Relaxed structures: Fm-3m Al(111) on Pnma BaCO3(100)

13 cells of Al(111) on 2 of BaCO3(100), with [3-41] along [011]; the film is strained by +5.0% and +1.6% in the plane and −2.3% along its normal. The learned potential PET-MAD placed the film on the substrate, for up to three pairs of terminations. DFT then relaxed up to 6 Å on each side of the interface, with the rest of the substrate held and the rest of the film rigid, and the same atoms of each slab alone.

The strained slab of Fm-3m Al(111) alone (Al78), relaxed in r2SCAN+rVV10:
78
Lattice="5.3228 8.9186 0 -5.3228 8.9186 0 0 0 25.6" pbc="T T F"
Al -0.664 1.59 7.125
Al 1.383 3.648 7.125
Al -1.483 4.334 7.125
Al 0.564 6.392 7.125
Al -2.302 7.078 7.125
Al 2.612 8.45 7.125
Al -0.254 9.136 7.125
Al -3.121 9.822 7.125
Al 1.793 11.195 7.125
Al -1.073 11.881 7.125
Al 0.974 13.939 7.125
Al -1.892 14.625 7.125
Al 0.155 16.683 7.125
Al -0.228 3.209 9.435
Al 1.819 5.267 9.435
Al -1.047 5.953 9.435
Al -3.913 6.639 9.435
Al 3.867 7.325 9.435
Al 1.001 8.011 9.435
Al -1.865 8.697 9.435
Al -4.732 9.383 9.435
Al 3.048 10.069 9.435
Al 0.182 10.755 9.435
Al -2.684 11.441 9.435
Al 2.229 12.813 9.435
Al -0.637 13.5 9.435
Al 1.016 2.071 11.677
Al 0.198 4.815 11.677
Al -2.668 5.501 11.677
Al 2.245 6.873 11.677
Al -0.621 7.559 11.677
Al -3.487 8.245 11.677
Al 4.292 8.931 11.677
Al 1.426 9.617 11.677
Al -1.44 10.304 11.677
Al 3.473 11.676 11.677
Al 0.607 12.362 11.677
Al -2.259 13.048 11.677
Al -0.212 15.106 11.677
Al -0.621 1.614 13.92
Al 1.426 3.672 13.92
Al -1.44 4.358 13.92
Al 0.607 6.416 13.92
Al -2.259 7.102 13.92
Al 2.654 8.474 13.92
Al -0.212 9.16 13.92
Al -3.078 9.846 13.92
Al 1.835 11.218 13.92
Al -1.031 11.904 13.92
Al 1.016 13.963 13.92
Al -1.85 14.649 13.92
Al 0.198 16.707 13.92
Al -0.198 3.231 16.157
Al 1.849 5.289 16.157
Al -1.017 5.975 16.157
Al -3.883 6.661 16.157
Al 3.896 7.347 16.157
Al 1.03 8.034 16.157
Al -1.836 8.72 16.157
Al -4.702 9.406 16.157
Al 3.077 10.092 16.157
Al 0.211 10.778 16.157
Al -2.655 11.464 16.157
Al 2.259 12.836 16.157
Al -0.608 13.522 16.157
Al 1.035 2.091 18.431
Al 0.216 4.835 18.431
Al -2.65 5.521 18.431
Al 2.263 6.893 18.431
Al -0.603 7.579 18.431
Al -3.469 8.265 18.431
Al 4.31 8.951 18.431
Al 1.444 9.637 18.431
Al -1.422 10.323 18.431
Al 3.491 11.696 18.431
Al 0.625 12.382 18.431
Al -2.241 13.068 18.431
Al -0.193 15.126 18.431
